Relaxed structures from a DFT study of SiCl4 adsorbed on fluorinated rutile TiO2(110), with 5.2 terminal F and 5.2 bridging F per nm²

They can include metastable forms and reference structures, such as a clean host or a free molecule. Learned potentials proposed many of the starting structures, and made any amorphous part.

A slab (Cl4F12H12O72SiTi36), relaxed in r2SCAN+rVV10 with the first 54 atoms held:
137
Lattice="10.9719 0 0 3.3121 10.4601 0 0 0 32" pbc="T T F"
H 0.694 0.504 5
H 3.074 2.247 5
H 5.455 3.991 5
H 7.835 5.734 5
H 10.216 7.477 5
H 12.597 9.221 5
H 6.2 1.511 5.433
O 2.484 1.582 5.391
O 4.865 3.325 5.391
H 8.581 3.255 5.433
H 10.962 4.998 5.433
O 7.245 5.068 5.391
H 2.371 6.741 5.433
O 9.626 6.812 5.391
H 4.751 8.485 5.433
O 12.007 8.555 5.391
H 7.132 10.228 5.433
O 3.415 10.299 5.391
O 6.676 0.872 6.001
O 9.057 2.615 6.001
O 11.438 4.358 6.001
O 2.846 6.102 6.001
O 5.227 7.845 6.001
O 7.608 9.588 6.001
Ti 0 0 7.27
Ti 5.486 0 7.27
O 9.032 0.152 7.27
O 4.321 1.591 7.27
Ti 2.381 1.743 7.27
Ti 7.867 1.743 7.27
O 11.413 1.895 7.27
O 6.701 3.335 7.27
Ti 4.761 3.487 7.27
Ti 10.247 3.487 7.27
O 2.821 3.639 7.27
O 9.082 5.078 7.27
Ti 1.656 5.23 7.27
Ti 7.142 5.23 7.27
O 5.202 5.382 7.27
O 11.463 6.821 7.27
Ti 4.037 6.973 7.27
Ti 9.523 6.973 7.27
O 7.583 7.125 7.27
O 2.871 8.565 7.27
Ti 6.417 8.717 7.27
Ti 11.903 8.717 7.27
O 9.963 8.869 7.27
O 5.252 10.308 7.27
O 6.676 0.872 8.538
O 9.057 2.615 8.538
O 11.438 4.358 8.538
O 2.846 6.102 8.538
O 5.227 7.845 8.538
O 7.608 9.588 8.538
O 2.404 1.735 9.28
O 4.785 3.479 9.28
O 7.166 5.221 9.28
O 9.547 6.965 9.278
O 11.928 8.708 9.28
O 3.337 10.452 9.28
O 8.618 0.722 10.53
Ti 6.676 0.854 10.499
O 4.76 0.998 10.543
O 11 2.466 10.53
Ti 9.059 2.595 10.498
O 7.14 2.741 10.544
O 2.409 4.209 10.53
Ti 11.439 4.341 10.498
O 9.521 4.484 10.542
O 4.79 5.954 10.53
Ti 2.849 6.082 10.498
O 11.903 6.228 10.542
O 7.171 7.697 10.53
Ti 5.228 7.828 10.499
O 3.312 7.972 10.544
O 9.55 9.439 10.531
Ti 7.61 9.569 10.501
O 5.692 9.715 10.543
Ti 1.159 0.826 10.57
Ti 3.539 2.569 10.575
Ti 5.92 4.313 10.57
Ti 8.3 6.055 10.574
Ti 10.682 7.799 10.569
Ti 13.061 9.542 10.575
O 2.398 1.733 11.822
O 4.778 3.476 11.821
O 7.158 5.223 11.82
O 9.539 6.963 11.818
O 11.918 8.709 11.82
O 3.329 10.45 11.821
O 6.689 0.852 12.523
O 9.075 2.596 12.518
O 11.457 4.341 12.518
O 2.867 6.085 12.518
O 5.25 7.833 12.523
O 7.626 9.573 12.527
Ti 7.934 1.657 13.71
Ti 10.313 3.404 13.709
Ti 1.723 5.148 13.709
Ti 4.106 6.888 13.709
Ti 6.485 8.633 13.721
Ti 8.865 10.376 13.721
O 9.027 0.161 13.769
O 4.357 1.551 13.817
O 11.409 1.907 13.767
O 6.738 3.292 13.801
O 2.822 3.654 13.767
O 9.117 5.032 13.787
O 5.205 5.397 13.769
O 11.506 6.781 13.787
O 7.588 7.14 13.786
O 2.911 8.524 13.801
O 9.959 8.876 13.786
O 5.29 10.269 13.817
Ti 2.436 1.676 13.904
Ti 4.818 3.416 13.898
Ti 7.201 5.156 13.903
Ti 9.584 6.899 13.894
Ti 11.963 8.644 13.903
Ti 3.37 10.39 13.898
F 6.704 0.852 15.02
F 9.077 2.595 15.016
F 11.457 4.341 15.015
F 2.868 6.083 15.016
F 5.246 7.818 15.02
F 7.629 9.57 15.027
F 10.934 0.036 15.649
F 4.75 3.542 15.649
F 9.556 6.94 15.648
F 2.342 1.807 15.651
F 7.14 5.25 15.655
F 11.897 8.732 15.655
Cl 4.821 1.214 17.747
Cl 5.482 9.707 17.737
Cl 8.495 8.417 18.115
Si 7.316 10.001 18.54
Cl 7.146 10.218 20.542

A slab (Cl4F12H12O72SiTi36), relaxed in r2SCAN+rVV10 with the first 54 atoms held:
137
Lattice="10.9719 0 0 3.3121 10.4601 0 0 0 32" pbc="T T F"
H 0.694 0.504 5
H 3.074 2.247 5
H 5.455 3.991 5
H 7.835 5.734 5
H 10.216 7.477 5
H 12.597 9.221 5
H 6.2 1.511 5.433
O 2.484 1.582 5.391
O 4.865 3.325 5.391
H 8.581 3.255 5.433
H 10.962 4.998 5.433
O 7.245 5.068 5.391
H 2.371 6.741 5.433
O 9.626 6.812 5.391
H 4.751 8.485 5.433
O 12.007 8.555 5.391
H 7.132 10.228 5.433
O 3.415 10.299 5.391
O 6.676 0.872 6.001
O 9.057 2.615 6.001
O 11.438 4.358 6.001
O 2.846 6.102 6.001
O 5.227 7.845 6.001
O 7.608 9.588 6.001
Ti 0 0 7.27
Ti 5.486 0 7.27
O 9.032 0.152 7.27
O 4.321 1.591 7.27
Ti 2.381 1.743 7.27
Ti 7.867 1.743 7.27
O 11.413 1.895 7.27
O 6.701 3.335 7.27
Ti 4.761 3.487 7.27
Ti 10.247 3.487 7.27
O 2.821 3.639 7.27
O 9.082 5.078 7.27
Ti 1.656 5.23 7.27
Ti 7.142 5.23 7.27
O 5.202 5.382 7.27
O 11.463 6.821 7.27
Ti 4.037 6.973 7.27
Ti 9.523 6.973 7.27
O 7.583 7.125 7.27
O 2.871 8.565 7.27
Ti 6.417 8.717 7.27
Ti 11.903 8.717 7.27
O 9.963 8.869 7.27
O 5.252 10.308 7.27
O 6.676 0.872 8.538
O 9.057 2.615 8.538
O 11.438 4.358 8.538
O 2.846 6.102 8.538
O 5.227 7.845 8.538
O 7.608 9.588 8.538
O 2.404 1.735 9.28
O 4.785 3.479 9.28
O 7.165 5.221 9.28
O 9.547 6.965 9.278
O 11.928 8.708 9.28
O 3.336 10.452 9.28
O 8.618 0.722 10.53
Ti 6.677 0.854 10.499
O 4.76 0.998 10.543
O 11 2.466 10.53
Ti 9.059 2.596 10.498
O 7.14 2.741 10.544
O 2.409 4.209 10.53
Ti 11.439 4.34 10.498
O 9.521 4.484 10.542
O 4.79 5.954 10.53
Ti 2.849 6.083 10.498
O 11.903 6.228 10.542
O 7.171 7.697 10.531
Ti 5.229 7.828 10.499
O 3.312 7.972 10.544
O 9.55 9.439 10.531
Ti 7.61 9.569 10.501
O 5.692 9.715 10.543
Ti 1.159 0.826 10.57
Ti 3.539 2.569 10.575
Ti 5.92 4.313 10.57
Ti 8.3 6.055 10.574
Ti 10.682 7.799 10.569
Ti 13.061 9.542 10.575
O 2.398 1.733 11.822
O 4.778 3.476 11.821
O 7.158 5.223 11.82
O 9.539 6.963 11.818
O 11.918 8.709 11.82
O 3.329 10.45 11.821
O 6.689 0.852 12.523
O 9.074 2.596 12.518
O 11.457 4.341 12.518
O 2.867 6.085 12.518
O 5.25 7.833 12.522
O 7.626 9.573 12.527
Ti 7.934 1.658 13.71
Ti 10.313 3.404 13.709
Ti 1.722 5.148 13.709
Ti 4.105 6.889 13.709
Ti 6.485 8.633 13.721
Ti 8.865 10.376 13.721
O 9.027 0.161 13.77
O 4.357 1.551 13.817
O 11.408 1.907 13.767
O 6.738 3.292 13.801
O 2.822 3.654 13.767
O 9.117 5.032 13.787
O 5.205 5.398 13.768
O 11.506 6.781 13.787
O 7.588 7.14 13.786
O 2.91 8.524 13.801
O 9.959 8.876 13.786
O 5.29 10.269 13.816
Ti 2.436 1.676 13.904
Ti 4.818 3.416 13.897
Ti 7.2 5.157 13.903
Ti 9.583 6.899 13.894
Ti 11.963 8.644 13.903
Ti 3.37 10.39 13.898
F 6.704 0.852 15.021
F 9.077 2.596 15.017
F 11.457 4.341 15.015
F 2.868 6.083 15.016
F 5.246 7.819 15.02
F 7.628 9.57 15.027
F 10.936 0.035 15.65
F 4.749 3.544 15.648
F 9.555 6.94 15.649
F 2.342 1.806 15.651
F 7.14 5.25 15.655
F 11.897 8.732 15.655
Cl 5.494 9.697 17.738
Cl 4.807 1.238 17.753
Cl 8.524 8.446 18.112
Si 7.324 10.013 18.542
Cl 7.152 10.222 20.545

A slab (Cl4F12H12O72SiTi36), relaxed in r2SCAN+rVV10 with the first 54 atoms held:
137
Lattice="10.9719 0 0 3.3121 10.4601 0 0 0 32" pbc="T T F"
H 0.694 0.504 5
H 3.074 2.247 5
H 5.455 3.991 5
H 7.835 5.734 5
H 10.216 7.477 5
H 12.597 9.221 5
H 6.2 1.511 5.433
O 2.484 1.582 5.391
O 4.865 3.325 5.391
H 8.581 3.255 5.433
H 10.962 4.998 5.433
O 7.245 5.068 5.391
H 2.371 6.741 5.433
O 9.626 6.812 5.391
H 4.751 8.485 5.433
O 12.007 8.555 5.391
H 7.132 10.228 5.433
O 3.415 10.299 5.391
O 6.676 0.872 6.001
O 9.057 2.615 6.001
O 11.438 4.358 6.001
O 2.846 6.102 6.001
O 5.227 7.845 6.001
O 7.608 9.588 6.001
Ti 0 0 7.27
Ti 5.486 0 7.27
O 9.032 0.152 7.27
O 4.321 1.591 7.27
Ti 2.381 1.743 7.27
Ti 7.867 1.743 7.27
O 11.413 1.895 7.27
O 6.701 3.335 7.27
Ti 4.761 3.487 7.27
Ti 10.247 3.487 7.27
O 2.821 3.639 7.27
O 9.082 5.078 7.27
Ti 1.656 5.23 7.27
Ti 7.142 5.23 7.27
O 5.202 5.382 7.27
O 11.463 6.821 7.27
Ti 4.037 6.973 7.27
Ti 9.523 6.973 7.27
O 7.583 7.125 7.27
O 2.871 8.565 7.27
Ti 6.417 8.717 7.27
Ti 11.903 8.717 7.27
O 9.963 8.869 7.27
O 5.252 10.308 7.27
O 6.676 0.872 8.538
O 9.057 2.615 8.538
O 11.438 4.358 8.538
O 2.846 6.102 8.538
O 5.227 7.845 8.538
O 7.608 9.588 8.538
O 2.405 1.734 9.28
O 4.787 3.478 9.28
O 7.166 5.22 9.281
O 9.548 6.964 9.28
O 11.927 8.707 9.28
O 3.337 10.451 9.278
O 8.619 0.723 10.528
Ti 6.678 0.853 10.498
O 4.759 0.997 10.544
O 11 2.467 10.528
Ti 9.06 2.595 10.498
O 7.141 2.742 10.544
O 2.409 4.21 10.53
Ti 11.44 4.34 10.498
O 9.522 4.485 10.543
O 4.79 5.953 10.529
Ti 2.85 6.082 10.499
O 11.903 6.229 10.544
O 7.17 7.696 10.529
Ti 5.229 7.826 10.501
O 3.312 7.972 10.545
O 9.55 9.439 10.53
Ti 7.611 9.567 10.499
O 5.691 9.714 10.544
Ti 1.159 0.827 10.568
Ti 3.539 2.569 10.576
Ti 5.921 4.313 10.569
Ti 8.301 6.056 10.576
Ti 10.682 7.8 10.57
Ti 13.062 9.543 10.574
O 2.394 1.737 11.82
O 4.774 3.483 11.821
O 7.154 5.227 11.823
O 9.534 6.97 11.821
O 11.918 8.711 11.82
O 3.324 10.457 11.818
O 6.692 0.856 12.518
O 9.075 2.6 12.518
O 11.457 4.345 12.518
O 2.87 6.089 12.523
O 5.246 7.828 12.527
O 7.621 9.568 12.522
Ti 5.449 0.057 13.709
Ti 7.832 1.797 13.709
Ti 10.214 3.542 13.709
Ti 12.593 5.287 13.709
Ti 4.001 7.03 13.721
Ti 6.383 8.772 13.721
O 9.023 0.167 13.794
O 4.353 1.55 13.761
O 11.412 1.916 13.794
O 6.736 3.294 13.76
O 2.82 3.655 13.808
O 9.122 5.041 13.761
O 5.201 5.396 13.824
O 11.503 6.786 13.763
O 7.58 7.139 13.823
O 2.911 8.532 13.779
O 9.959 8.883 13.807
O 5.283 10.269 13.779
Ti 10.944 0.047 13.894
Ti 2.354 1.789 13.904
Ti 4.737 3.53 13.897
Ti 7.119 5.27 13.905
Ti 9.497 7.016 13.899
Ti 11.875 8.762 13.903
F 6.686 0.867 15.016
F 9.069 2.609 15.015
F 11.449 4.354 15.016
F 2.849 6.098 15.02
F 5.237 7.84 15.026
F 7.62 9.591 15.02
F 4.815 3.397 15.648
F 9.6 6.906 15.649
F 3.322 10.459 15.648
F 2.425 1.691 15.655
F 7.222 5.134 15.651
F 11.952 8.668 15.654
Cl 4.737 5.719 17.736
Cl 7.376 7.7 17.736
Cl 4.356 8.971 18.126
Si 5.544 7.392 18.54
Cl 5.718 7.162 20.539

A slab (Cl4F12H12O72SiTi36), relaxed in r2SCAN+rVV10 with the first 54 atoms held:
137
Lattice="10.9719 0 0 3.3121 10.4601 0 0 0 32" pbc="T T F"
H 0.694 0.504 5
H 3.074 2.247 5
H 5.455 3.991 5
H 7.835 5.734 5
H 10.216 7.477 5
H 12.597 9.221 5
H 6.2 1.511 5.433
O 2.484 1.582 5.391
O 4.865 3.325 5.391
H 8.581 3.255 5.433
H 10.962 4.998 5.433
O 7.245 5.068 5.391
H 2.371 6.741 5.433
O 9.626 6.812 5.391
H 4.751 8.485 5.433
O 12.007 8.555 5.391
H 7.132 10.228 5.433
O 3.415 10.299 5.391
O 6.676 0.872 6.001
O 9.057 2.615 6.001
O 11.438 4.358 6.001
O 2.846 6.102 6.001
O 5.227 7.845 6.001
O 7.608 9.588 6.001
Ti 0 0 7.27
Ti 5.486 0 7.27
O 9.032 0.152 7.27
O 4.321 1.591 7.27
Ti 2.381 1.743 7.27
Ti 7.867 1.743 7.27
O 11.413 1.895 7.27
O 6.701 3.335 7.27
Ti 4.761 3.487 7.27
Ti 10.247 3.487 7.27
O 2.821 3.639 7.27
O 9.082 5.078 7.27
Ti 1.656 5.23 7.27
Ti 7.142 5.23 7.27
O 5.202 5.382 7.27
O 11.463 6.821 7.27
Ti 4.037 6.973 7.27
Ti 9.523 6.973 7.27
O 7.583 7.125 7.27
O 2.871 8.565 7.27
Ti 6.417 8.717 7.27
Ti 11.903 8.717 7.27
O 9.963 8.869 7.27
O 5.252 10.308 7.27
O 6.676 0.872 8.538
O 9.057 2.615 8.538
O 11.438 4.358 8.538
O 2.846 6.102 8.538
O 5.227 7.845 8.538
O 7.608 9.588 8.538
O 2.406 1.734 9.28
O 4.786 3.477 9.279
O 7.167 5.221 9.279
O 9.548 6.964 9.279
O 11.929 8.708 9.279
O 3.337 10.45 9.28
O 8.619 0.722 10.53
Ti 6.678 0.851 10.501
O 4.761 0.998 10.543
O 10.999 2.465 10.53
Ti 9.058 2.594 10.499
O 7.142 2.741 10.544
O 2.408 4.208 10.53
Ti 11.439 4.338 10.499
O 9.521 4.484 10.543
O 4.789 5.952 10.529
Ti 2.848 6.081 10.498
O 11.902 6.227 10.543
O 7.17 7.696 10.53
Ti 5.229 7.824 10.498
O 3.311 7.971 10.542
O 9.552 9.44 10.531
Ti 7.609 9.57 10.498
O 5.692 9.714 10.544
Ti 1.159 0.826 10.577
Ti 3.539 2.569 10.571
Ti 5.919 4.312 10.573
Ti 8.3 6.056 10.57
Ti 10.679 7.798 10.575
Ti 13.063 9.542 10.567
O 2.395 1.736 11.82
O 4.776 3.479 11.82
O 7.155 5.224 11.819
O 9.535 6.968 11.819
O 11.918 8.709 11.819
O 3.324 10.456 11.822
O 6.695 0.862 12.525
O 9.072 2.599 12.525
O 11.451 4.34 12.52
O 2.863 6.087 12.518
O 5.244 7.83 12.517
O 7.628 9.58 12.52
Ti 5.451 0.057 13.717
Ti 7.832 1.802 13.721
Ti 10.212 3.542 13.716
Ti 12.591 5.286 13.708
Ti 4.002 7.029 13.711
Ti 6.383 8.772 13.706
O 9.028 0.164 13.819
O 4.359 1.556 13.778
O 11.409 1.909 13.809
O 6.737 3.302 13.79
O 2.814 3.652 13.798
O 9.113 5.039 13.777
O 5.196 5.398 13.796
O 11.491 6.776 13.756
O 7.582 7.146 13.792
O 2.911 8.528 13.76
O 9.963 8.886 13.81
O 5.29 10.271 13.767
Ti 10.947 0.042 13.901
Ti 2.354 1.787 13.905
Ti 4.732 3.533 13.902
Ti 7.114 5.279 13.898
Ti 9.497 7.018 13.904
Ti 11.879 8.759 13.892
F 6.691 0.868 15.022
F 9.073 2.608 15.024
F 11.451 4.352 15.019
F 2.855 6.095 15.015
F 5.241 7.838 15.015
F 7.616 9.578 15.017
F 11.974 8.599 15.637
F 2.429 1.688 15.656
F 4.774 3.453 15.654
F 7.168 5.232 15.653
F 9.566 6.923 15.654
F 3.375 10.39 15.652
Cl 8.665 0.333 17.793
Cl 5.355 0.307 17.901
Cl 7.013 3.165 17.907
Si 7.029 1.251 18.547
Cl 7.083 1.193 20.566
